Relaxed structures from a DFT study of these cases:
- a Ga dangling bond (backed by two As and one O) with added H near the interface of Al2O3 on cation-terminated In0.5Ga0.5As(001)
- a Ga dangling bond (backed by two As and one O) near the interface of Al2O3 on cation-terminated In0.5Ga0.5As(001)

They can include metastable forms and reference structures, such as a clean host or a free molecule. Learned potentials proposed many of the starting structures, and made any amorphous part.

A periodic cell (Al58As48Ga28H3In28O98, net moment 1 μB), relaxed in r2SCAN:
263
Lattice="11.849 0 0 0 11.7451 0 0.4268 0.5867 31.418" pbc="T T T"
In 6.552 5.619 0.01
In 0.485 0.101 0.057
Ga 9.12 3.127 0.095
O 7.901 10.59 0.126
Ga 2.695 3.283 0.214
In 11.453 6.606 0.266
In 6.157 0.057 0.452
Ga 9 9.27 0.841
Ga 2.937 9.16 0.858
As 4.418 4.707 1.489
As 7.682 1.8 1.653
As 10.292 4.703 1.651
As 7.569 7.455 1.732
As 1.73 1.649 1.81
As 1.578 7.451 1.821
As 10.58 10.764 1.874
As 4.458 10.615 2.004
In 0.104 3.211 3.089
In 5.961 3.257 3.071
Ga 9.06 0.353 3.212
Ga 3.14 6.043 3.154
Ga 8.918 6.066 3.233
In 6.041 8.947 3.271
In 0.114 9.102 3.307
Ga 3.044 0.334 3.39
As 1.727 4.622 4.626
As 7.681 10.523 4.609
As 4.5 1.788 4.714
As 10.378 1.825 4.674
As 7.563 4.618 4.683
As 4.379 7.536 4.683
As 10.335 7.557 4.669
As 1.722 10.53 4.779
In 6.082 0.229 6.115
Ga 9.004 3.218 6.134
In 0.132 6.11 6.114
Ga 8.999 9.061 6.124
In 0.083 0.301 6.152
Ga 3.078 3.206 6.153
In 6.011 6.116 6.167
Ga 3.064 9.009 6.157
As 4.468 10.457 7.54
As 1.712 1.743 7.628
As 7.691 1.714 7.571
As 10.368 4.666 7.614
As 1.687 7.589 7.631
As 7.622 7.611 7.607
As 10.352 10.534 7.601
As 4.407 4.668 7.654
In 6.118 3.218 9.003
Ga 3.066 11.891 8.954
Ga 9.008 0.254 9.082
In 11.951 3.201 9.121
Ga 9.003 6.148 9.065
Ga 3.056 6.153 9.108
In 6.034 9.067 9.107
In 11.929 9.068 9.091
As 4.74 1.387 10.221
As 1.676 10.566 10.534
As 10.349 1.726 10.578
As 7.627 4.705 10.553
As 1.625 4.771 10.576
As 4.429 7.593 10.577
As 10.348 7.59 10.571
As 7.677 10.501 10.556
H 3.816 2.42 11.198
Ga 9 3.248 12.013
Ga 8.995 9.035 12.025
Ga 3.011 9.063 11.972
In 11.953 0.282 12.074
In 6.05 6.166 12.08
In 11.922 6.189 12.114
In 6.153 11.965 12.057
Ga 2.887 3.459 12.201
As 4.387 10.54 13.366
As 7.627 1.846 13.496
As 1.608 1.862 13.546
As 10.32 10.512 13.496
As 10.354 4.665 13.566
As 4.417 4.766 13.585
As 7.657 7.615 13.581
As 1.667 7.688 13.569
Ga 3.073 0.321 14.759
Ga 8.996 0.324 14.895
In 5.984 9.166 14.903
In 5.963 3.223 15.032
Ga 3.059 6.218 15.004
Ga 9.013 6.098 15.077
In 11.804 9.032 15.081
In 11.895 3.248 15.168
As 1.609 10.744 16.212
As 4.499 1.496 16.347
As 7.466 10.791 16.306
As 4.509 7.633 16.437
As 10.349 1.597 16.535
As 7.649 4.566 16.541
As 1.769 4.752 16.503
As 10.386 7.466 16.692
Ga 2.904 9.121 17.431
Ga 8.767 9.144 17.504
Ga 3.074 2.946 17.632
In 6.43 6.472 17.806
In 0.432 0.509 18.033
Ga 8.868 2.845 18.026
O 1.537 8.048 18.16
In 6.095 0.41 18.288
In 0.515 6.226 18.326
O 7.397 8.189 18.401
O 1.628 2.153 18.585
O 7.853 1.512 18.94
O 4.351 3.358 18.943
H 9.633 3.734 19.042
O 2.808 10.079 19.11
O 8.76 10.199 19.128
O 3.382 6.045 19.514
O 4.354 0.727 19.603
Al 1.366 9.023 19.602
O 5.74 10.271 19.678
O 0.748 4.649 19.775
Al 4.597 4.864 19.788
O 6.088 5.855 19.797
Al 7.238 9.325 19.768
O 11.51 9.357 19.838
O 11.686 11.782 19.966
Al 1.172 2.98 20.074
Al 10.21 10.669 20.133
Al 4.059 10.817 20.157
O 11.819 6.983 20.479
Al 4.4 2.272 20.577
Al 8.038 1.493 20.757
O 11.489 2.522 20.82
O 6.299 2.225 20.908
Al 3.123 6.836 21.001
O 2.294 8.345 20.951
O 9.603 0.513 21.122
O 2.624 2.949 21.088
O 7.221 8.234 21.202
Al 0.488 5.535 21.26
Al 11.03 8.364 21.341
O 4.778 4.047 21.375
Al 6.227 6.735 21.366
O 9.614 9.568 21.42
O 8.593 3.115 21.51
Al 11.453 0.868 21.642
O 3.23 10.634 21.814
Al 10.323 3.304 21.946
Al 6.738 3.709 21.917
O 7.37 11.938 21.92
O 2.154 5.681 22.001
O 4.579 6.945 21.989
O 4.331 1.221 22.173
O 10.986 4.927 22.239
O 1.281 0.937 22.389
Al 3.099 4.094 22.435
O 6.955 5.458 22.364
O 9.925 7.411 22.472
Al 8.522 8.572 22.5
O 0.369 9.071 22.522
Al 2.189 9.264 22.477
Al 6.012 1.106 22.609
Al 9.008 11.503 22.808
Al 2.906 12.123 22.821
O 10.891 11.457 23.039
O 11.042 2.325 23.246
O 6.546 2.712 23.366
Al 10.304 6.048 23.495
O 1.636 3.757 23.606
O 2.912 8.108 23.638
O 4.19 4.756 23.7
O 8.578 9.979 23.677
Al 1.076 2.07 23.794
Al 3.839 6.567 23.807
O 7.638 7.699 23.834
Al 11.836 10.236 23.822
O 8.86 1.18 23.949
Al 7.291 6.003 24.054
O 1.82 10.341 24.077
O 8.976 5.188 24.242
O 6.193 0.468 24.374
O 2.828 1.294 24.361
O 11.786 6.37 24.437
Al 7.354 1.785 24.606
Al 1.214 5.116 24.728
O 5.322 6.816 24.727
Al 10.343 1.675 24.893
Al 8.205 8.944 25.099
Al 2.431 8.987 25.103
O 12.122 1.451 25.233
Al 5.072 4.634 25.239
O 11.049 9.555 25.236
O 6.829 4.785 25.252
O 2.663 5.947 25.254
O 6.383 9.545 25.391
O 9.505 7.564 25.554
Al 8.566 4.141 25.707
Al 11.434 7.772 25.707
O 10.266 3.355 25.777
Al 6.105 11.225 25.846
Al 3.725 1.453 25.884
Al 5.427 8.159 25.894
O 4.663 3.013 25.963
O 7.856 2.521 26.074
O 1.275 8.314 26.218
O 3.759 8.754 26.219
O 9.778 0.493 26.265
O 1.066 4.301 26.306
O 4.599 11.791 26.538
O 8.619 9.697 26.698
Al 10.313 10.503 26.698
Al 0.771 1.042 26.839
O 4.566 5.349 26.899
Al 2.653 5.099 27.018
O 11.171 6.557 27.048
O 2.426 1.481 27.124
Al 11.448 3.658 27.085
Al 9.407 6.642 27.053
O 6.602 7.465 27.078
O 12.126 11.168 27.06
O 6.975 12.045 27.199
O 8.756 5.032 27.255
Al 8.489 1.266 27.362
Al 2.63 8.087 27.598
Al 4.892 3.652 27.734
O 11.578 2.061 27.866
O 1.949 6.443 27.983
Al 7.656 8.827 28.033
Al 5.631 6.321 28.122
O 3.138 3.801 28.206
O 10.848 9.44 28.205
Al 12.138 6.194 28.445
O 4.196 7.548 28.405
O 6.08 9.701 28.438
Al 5.444 12.089 28.352
O 4.946 2.078 28.463
O 8.838 2.65 28.539
O 6.301 4.601 28.472
O 8.889 7.453 28.464
Al 0.388 10.405 28.617
Al 8.047 4.204 28.718
O 11.776 4.484 28.684
O 1.985 9.514 28.689
Al 3.114 1.943 28.757
O 9.262 12.032 28.809
O 3.741 11.89 29.146
Al 10.579 1.403 29.222
Al 5.219 8.553 29.429
Al 10.017 8.464 29.455
O 8.459 9.488 29.521
O 6.215 7.104 29.739
O 11.457 7.173 29.674
O 11.771 11.762 29.715
Al 3.049 10.462 29.763
Al 8.101 11.147 29.785
O 6.546 12.017 29.827
O 1.745 2.116 29.91
Al 0.663 3.522 30.014
O 8.354 4.737 30.431
O 10.916 2.665 30.566
O 4.204 9.367 30.584
H 4.156 3.219 30.659
O 1.522 4.633 31.059
O 10.486 8.808 31.172
O 2.16 10.765 31.248

A periodic cell (Al58As48Ga28H3In28O98, charge -1), relaxed in r2SCAN:
263
Lattice="11.849 0 0 0 11.7451 0 0.4268 0.5867 31.418" pbc="T T T"
In 6.551 5.617 0.013
In 0.487 0.091 0.072
Ga 9.115 3.121 0.093
O 7.903 10.589 0.126
Ga 2.71 3.265 0.207
In 11.443 6.61 0.269
In 6.155 0.051 0.459
Ga 8.997 9.266 0.846
Ga 2.937 9.151 0.864
As 4.425 4.682 1.469
As 10.293 4.695 1.644
As 7.685 1.793 1.653
As 7.57 7.45 1.728
As 1.746 1.64 1.805
As 1.576 7.44 1.815
As 10.58 10.753 1.875
As 4.462 10.602 2.009
In 0.114 3.201 3.081
In 5.964 3.247 3.079
Ga 3.139 6.013 3.135
Ga 9.063 0.342 3.217
Ga 8.918 6.058 3.233
In 6.045 8.935 3.283
In 0.113 9.091 3.312
Ga 3.049 0.322 3.398
As 1.725 4.612 4.623
As 7.681 10.518 4.614
As 4.505 1.776 4.72
As 10.399 1.81 4.657
As 7.568 4.612 4.68
As 4.385 7.489 4.655
As 10.335 7.544 4.668
As 1.724 10.515 4.774
In 6.083 0.217 6.145
Ga 9.027 3.205 6.116
In 0.128 6.096 6.125
Ga 3.073 8.963 6.12
Ga 8.999 9.049 6.13
In 0.092 0.29 6.16
Ga 3.077 3.197 6.158
In 6.012 6.096 6.181
As 7.717 1.719 7.546
As 4.454 10.404 7.498
As 1.721 1.73 7.631
As 10.369 4.649 7.617
As 1.69 7.579 7.621
As 7.616 7.605 7.612
As 10.355 10.524 7.602
As 4.407 4.651 7.664
Ga 3.104 11.868 8.936
In 6.103 3.159 9.006
Ga 9 0.251 9.079
In 0.124 3.204 9.136
Ga 3.045 6.143 9.115
Ga 8.994 6.13 9.067
In 6.03 9.085 9.111
In 11.934 9.055 9.094
As 4.791 1.288 10.142
As 7.604 4.687 10.546
As 1.682 10.564 10.523
As 10.354 1.722 10.576
As 1.635 4.771 10.599
As 4.432 7.591 10.576
As 10.351 7.569 10.566
As 7.688 10.492 10.56
H 3.901 2.541 11.286
Ga 8.994 3.246 12.006
Ga 9.01 9.028 12.011
Ga 3.008 9.063 11.969
In 6.136 11.964 12.021
In 11.976 0.295 12.078
In 6.045 6.159 12.093
In 11.927 6.181 12.11
Ga 2.973 3.464 12.187
As 4.384 10.544 13.363
As 7.608 1.844 13.482
As 1.623 1.896 13.538
As 10.322 10.523 13.488
As 10.349 4.665 13.565
As 4.403 4.817 13.636
As 7.666 7.619 13.577
As 1.66 7.694 13.573
Ga 3.061 0.335 14.744
Ga 8.989 0.332 14.882
In 5.98 9.166 14.893
In 5.961 3.244 15.021
Ga 3.063 6.263 15.035
Ga 9.01 6.1 15.074
In 11.801 9.049 15.072
In 11.894 3.24 15.154
As 1.606 10.757 16.213
As 4.496 1.508 16.337
As 7.467 10.789 16.3
As 10.337 1.605 16.534
As 7.653 4.564 16.55
As 1.763 4.759 16.498
As 4.509 7.667 16.469
As 10.388 7.475 16.689
Ga 2.905 9.155 17.445
Ga 8.767 9.148 17.503
Ga 3.069 2.956 17.623
In 6.432 6.476 17.798
In 0.423 0.521 18.023
Ga 8.861 2.85 18.023
O 1.544 8.058 18.171
In 6.089 0.417 18.265
In 0.515 6.234 18.31
O 7.404 8.188 18.409
O 1.627 2.159 18.587
O 7.845 1.512 18.944
O 4.345 3.364 18.946
H 9.628 3.718 19.058
O 2.787 10.105 19.131
O 8.755 10.203 19.135
O 3.38 6.05 19.521
O 4.36 0.732 19.61
Al 1.36 9.03 19.609
O 5.729 10.264 19.686
O 0.744 4.658 19.778
Al 4.597 4.872 19.785
O 6.087 5.861 19.8
Al 7.231 9.328 19.765
O 11.504 9.363 19.846
O 11.681 11.787 19.965
Al 1.171 2.99 20.07
Al 10.206 10.674 20.13
Al 4.058 10.824 20.162
O 11.822 6.996 20.492
Al 4.398 2.281 20.57
Al 8.035 1.498 20.753
O 11.492 2.527 20.827
O 6.298 2.234 20.914
Al 3.121 6.844 21.003
O 2.296 8.355 20.959
O 9.602 0.521 21.125
O 2.62 2.955 21.089
O 7.22 8.24 21.207
Al 0.487 5.543 21.26
Al 11.029 8.373 21.347
O 4.776 4.056 21.375
Al 6.225 6.741 21.364
O 9.613 9.583 21.432
O 8.591 3.121 21.515
Al 11.454 0.868 21.633
O 3.235 10.644 21.828
Al 10.323 3.308 21.946
Al 6.738 3.716 21.917
O 7.368 11.945 21.921
O 2.154 5.689 22.007
O 4.577 6.952 21.994
O 4.329 1.239 22.175
O 10.984 4.933 22.239
O 1.279 0.941 22.391
Al 3.099 4.1 22.432
O 6.954 5.465 22.366
O 9.921 7.419 22.477
Al 8.518 8.58 22.501
O 0.368 9.079 22.528
Al 2.189 9.274 22.484
Al 6.011 1.118 22.602
Al 9.008 11.505 22.803
Al 2.908 12.138 22.819
O 10.892 11.466 23.043
O 11.04 2.339 23.255
O 6.545 2.721 23.368
Al 10.302 6.052 23.493
O 1.634 3.761 23.606
O 2.909 8.114 23.644
O 4.187 4.76 23.701
O 8.572 9.985 23.682
Al 1.068 2.076 23.793
Al 3.836 6.571 23.805
O 7.635 7.703 23.838
Al 11.834 10.243 23.826
O 8.86 1.18 23.948
Al 7.29 6.008 24.055
O 1.814 10.342 24.09
O 8.975 5.192 24.245
O 6.191 0.474 24.37
O 2.826 1.299 24.364
O 11.783 6.373 24.439
Al 7.355 1.787 24.601
Al 1.211 5.118 24.728
O 5.316 6.821 24.728
Al 10.341 1.677 24.894
Al 8.202 8.948 25.101
Al 2.425 8.989 25.109
O 12.121 1.452 25.234
Al 5.069 4.638 25.238
O 11.045 9.557 25.238
O 6.826 4.791 25.253
O 2.658 5.95 25.255
O 6.378 9.548 25.391
O 9.502 7.567 25.557
Al 8.562 4.143 25.709
Al 11.43 7.773 25.71
O 10.262 3.356 25.783
Al 6.105 11.23 25.842
Al 3.725 1.455 25.884
Al 5.422 8.163 25.894
O 4.662 3.016 25.96
O 7.854 2.523 26.068
O 1.27 8.313 26.224
O 3.754 8.754 26.224
O 9.775 0.494 26.266
O 1.063 4.3 26.306
O 4.598 11.79 26.534
O 8.614 9.7 26.698
Al 10.309 10.505 26.698
Al 0.773 1.04 26.838
O 4.561 5.35 26.897
Al 2.65 5.098 27.018
O 11.167 6.553 27.048
O 2.426 1.479 27.124
Al 11.447 3.654 27.088
Al 9.404 6.643 27.054
O 6.597 7.468 27.076
O 12.127 11.167 27.06
O 6.976 12.045 27.196
O 8.747 5.037 27.255
Al 8.487 1.273 27.365
Al 2.627 8.083 27.602
Al 4.888 3.651 27.732
O 11.575 2.055 27.864
O 1.945 6.44 27.984
Al 7.65 8.831 28.032
Al 5.627 6.323 28.123
O 3.136 3.799 28.203
O 10.845 9.439 28.2
Al 12.134 6.19 28.448
O 4.192 7.544 28.408
O 6.07 9.703 28.432
Al 5.447 12.084 28.352
O 4.946 2.074 28.453
O 8.81 2.654 28.532
O 6.292 4.604 28.473
O 8.884 7.457 28.462
Al 0.39 10.397 28.614
Al 8.036 4.208 28.72
O 11.775 4.479 28.685
O 1.987 9.511 28.69
Al 3.115 1.939 28.76
O 9.268 12.038 28.812
O 3.743 11.885 29.145
Al 10.603 1.381 29.23
Al 5.218 8.553 29.429
Al 10.012 8.466 29.453
O 8.456 9.495 29.513
O 6.218 7.107 29.735
O 11.452 7.173 29.671
O 11.779 11.746 29.719
Al 3.051 10.459 29.767
Al 8.105 11.154 29.789
O 6.547 12.016 29.827
O 1.735 2.102 29.898
Al 0.665 3.513 30.016
O 8.355 4.738 30.426
O 10.917 2.656 30.561
H 4.145 3.175 30.64
O 4.205 9.365 30.584
O 1.536 4.618 31.052
O 10.483 8.813 31.164
O 2.163 10.758 31.25

A periodic cell (Al58As48Ga28H3In28O98, charge -1), relaxed in r2SCAN:
263
Lattice="11.849 0 0 0 11.7451 0 0.4268 0.5867 31.418" pbc="T T T"
In 6.535 5.631 0.027
In 0.469 0.11 0.074
Ga 9.101 3.134 0.101
O 7.883 10.595 0.132
Ga 2.677 3.308 0.25
In 11.433 6.609 0.275
In 6.136 0.069 0.45
Ga 2.919 9.174 0.863
Ga 8.982 9.277 0.856
As 4.395 4.74 1.516
As 7.65 1.815 1.65
As 10.263 4.713 1.654
As 1.689 1.67 1.832
As 1.557 7.468 1.819
As 7.544 7.47 1.752
As 10.556 10.777 1.893
As 4.433 10.641 2.001
In 0.055 3.226 3.124
In 5.933 3.269 3.09
Ga 9.014 0.364 3.221
Ga 3.11 6.085 3.186
Ga 8.896 6.072 3.25
In 6.016 8.982 3.283
In 0.095 9.106 3.323
Ga 3.016 0.35 3.404
As 1.696 4.643 4.625
As 7.645 10.547 4.639
As 4.468 1.802 4.726
As 10.296 1.845 4.691
As 7.532 4.632 4.696
As 4.343 7.607 4.705
As 10.306 7.57 4.679
As 1.699 10.541 4.79
In 11.868 0.305 6.128
In 0.106 6.125 6.129
In 6.037 0.251 6.157
Ga 3.039 3.228 6.167
Ga 8.93 3.221 6.194
In 5.981 6.161 6.154
Ga 3.044 9.074 6.23
Ga 8.97 9.07 6.15
As 1.633 1.741 7.576
As 4.406 4.701 7.612
As 10.331 4.681 7.62
As 1.666 7.601 7.645
As 7.594 7.622 7.624
As 4.45 10.522 7.65
As 10.327 10.539 7.613
As 7.632 1.698 7.662
Ga 2.982 0.219 9.028
Ga 8.977 0.207 9.141
In 11.917 3.192 9.104
In 6.086 3.267 9.071
Ga 3.052 6.138 9.095
Ga 8.986 6.158 9.082
In 11.906 9.07 9.105
In 6.049 9.086 9.166
H 3.106 3.022 9.337
As 4.075 2.09 10.242
As 1.641 4.718 10.547
As 10.341 1.713 10.588
As 7.66 4.697 10.59
As 4.419 7.577 10.58
As 10.336 7.587 10.586
As 1.667 10.529 10.562
As 7.612 10.555 10.65
In 5.911 0.531 11.783
Ga 8.966 9.038 12.031
Ga 3.033 9.05 12.015
In 11.947 0.257 12.075
Ga 9.001 3.208 12.069
Ga 2.971 3.306 12.082
In 6.047 6.144 12.078
In 11.942 6.158 12.077
As 4.457 10.563 13.299
As 1.66 1.807 13.522
As 7.628 1.752 13.477
As 4.441 4.66 13.532
As 10.327 10.481 13.505
As 10.386 4.648 13.562
As 1.678 7.638 13.562
As 7.661 7.585 13.587
Ga 3.109 11.985 14.736
Ga 9.014 0.309 14.889
In 5.988 9.172 14.859
In 6.023 3.161 14.999
Ga 3.079 6.139 14.955
In 11.936 3.211 15.132
Ga 9.025 6.059 15.068
In 11.825 8.997 15.066
As 1.627 10.703 16.211
As 4.509 1.471 16.328
As 7.481 10.765 16.3
As 4.525 7.588 16.382
As 10.388 1.57 16.528
As 7.659 4.536 16.538
As 1.79 4.714 16.494
As 10.389 7.442 16.683
Ga 2.913 9.058 17.408
Ga 8.77 9.118 17.497
Ga 3.094 2.916 17.622
In 6.43 6.447 17.786
In 0.457 0.488 18.028
Ga 8.896 2.828 18.006
O 1.547 8.001 18.162
In 6.102 0.398 18.257
In 0.496 6.194 18.289
O 7.399 8.162 18.398
O 1.656 2.129 18.595
O 7.867 1.5 18.929
O 4.362 3.336 18.947
H 9.652 3.708 19.039
O 2.828 10.032 19.095
O 8.769 10.17 19.131
O 3.401 6.029 19.515
O 4.362 0.706 19.605
Al 1.375 8.991 19.589
O 5.743 10.245 19.68
O 0.758 4.636 19.765
Al 4.613 4.847 19.782
O 6.102 5.839 19.796
Al 7.241 9.304 19.755
O 11.522 9.338 19.834
O 11.7 11.76 19.971
Al 1.186 2.968 20.068
Al 10.221 10.649 20.124
Al 4.066 10.792 20.141
O 11.822 6.971 20.484
Al 4.407 2.255 20.567
Al 8.047 1.482 20.741
O 11.505 2.508 20.822
O 6.309 2.211 20.904
Al 3.135 6.825 20.995
O 2.296 8.329 20.954
O 9.613 0.503 21.116
O 2.633 2.94 21.092
Al 0.5 5.523 21.248
O 7.233 8.221 21.2
Al 11.04 8.351 21.34
O 4.791 4.036 21.374
Al 6.236 6.724 21.358
O 9.631 9.563 21.428
O 8.602 3.105 21.503
Al 11.464 0.848 21.627
O 3.229 10.628 21.807
Al 10.333 3.29 21.938
Al 6.744 3.699 21.905
O 7.381 11.931 21.917
O 2.165 5.672 21.999
O 4.588 6.943 21.99
O 4.34 1.216 22.174
O 10.999 4.914 22.231
O 1.285 0.929 22.39
Al 3.111 4.086 22.433
O 6.967 5.449 22.359
O 9.927 7.4 22.474
Al 8.528 8.565 22.496
O 0.371 9.061 22.527
Al 2.19 9.259 22.472
Al 6.023 1.101 22.598
Al 9.016 11.495 22.8
Al 2.913 12.121 22.814
O 10.898 11.455 23.04
O 11.046 2.33 23.254
O 6.557 2.708 23.359
Al 10.318 6.032 23.482
O 1.642 3.751 23.608
O 2.913 8.106 23.638
O 4.194 4.757 23.697
O 8.578 9.972 23.675
Al 1.074 2.065 23.791
Al 3.837 6.564 23.796
O 7.633 7.692 23.834
Al 11.838 10.231 23.821
O 8.868 1.17 23.948
Al 7.318 5.99 24.041
O 1.82 10.336 24.079
O 8.99 5.178 24.239
O 6.2 0.465 24.369
O 2.832 1.292 24.358
O 11.786 6.363 24.44
Al 7.362 1.78 24.598
Al 1.216 5.107 24.728
O 5.303 6.809 24.741
Al 10.346 1.675 24.893
Al 8.199 8.942 25.097
Al 2.428 8.983 25.102
O 12.124 1.449 25.234
Al 5.072 4.667 25.243
O 11.047 9.554 25.238
O 6.834 4.794 25.251
O 2.661 5.941 25.255
O 6.375 9.544 25.39
O 9.498 7.565 25.558
Al 8.568 4.139 25.711
Al 11.429 7.768 25.706
O 10.265 3.353 25.784
Al 6.103 11.228 25.844
Al 3.725 1.468 25.881
Al 5.418 8.159 25.897
O 4.658 3.034 25.963
O 7.855 2.52 26.067
O 1.27 8.311 26.217
O 3.752 8.758 26.225
O 9.776 0.494 26.271
O 1.062 4.301 26.31
O 4.599 11.804 26.534
O 8.612 9.7 26.694
Al 10.309 10.503 26.698
Al 0.77 1.044 26.842
O 4.56 5.362 26.91
Al 2.647 5.104 27.021
O 2.424 1.491 27.122
Al 11.446 3.66 27.091
Al 9.401 6.648 27.058
O 11.165 6.56 27.052
O 6.592 7.471 27.085
O 12.125 11.17 27.065
O 6.973 12.047 27.198
O 8.75 5.037 27.257
Al 8.485 1.272 27.364
Al 2.622 8.092 27.603
Al 4.885 3.661 27.734
O 11.574 2.062 27.868
O 1.941 6.448 27.986
Al 7.645 8.836 28.032
Al 5.622 6.331 28.133
O 3.132 3.808 28.209
O 10.838 9.448 28.21
Al 5.438 12.097 28.348
O 4.185 7.556 28.414
O 6.067 9.708 28.436
O 4.94 2.086 28.462
O 8.821 2.659 28.535
O 6.293 4.61 28.476
Al 12.13 6.2 28.453
O 8.88 7.461 28.466
Al 12.229 10.41 28.623
Al 8.037 4.214 28.723
O 11.77 4.488 28.688
O 1.977 9.52 28.692
Al 3.106 1.952 28.76
O 9.256 12.044 28.817
O 3.733 11.897 29.141
Al 10.581 1.404 29.229
Al 5.209 8.564 29.435
Al 10.004 8.473 29.461
O 8.448 9.5 29.516
O 6.205 7.114 29.747
O 11.448 7.183 29.677
O 11.765 11.765 29.723
Al 3.04 10.473 29.765
Al 8.093 11.158 29.791
O 6.537 12.024 29.823
O 1.735 2.123 29.91
Al 0.655 3.529 30.024
O 8.342 4.748 30.432
O 10.906 2.671 30.568
O 4.194 9.381 30.587
H 4.131 3.233 30.691
O 1.508 4.647 31.063
O 10.464 8.814 31.178
O 2.147 10.779 31.245
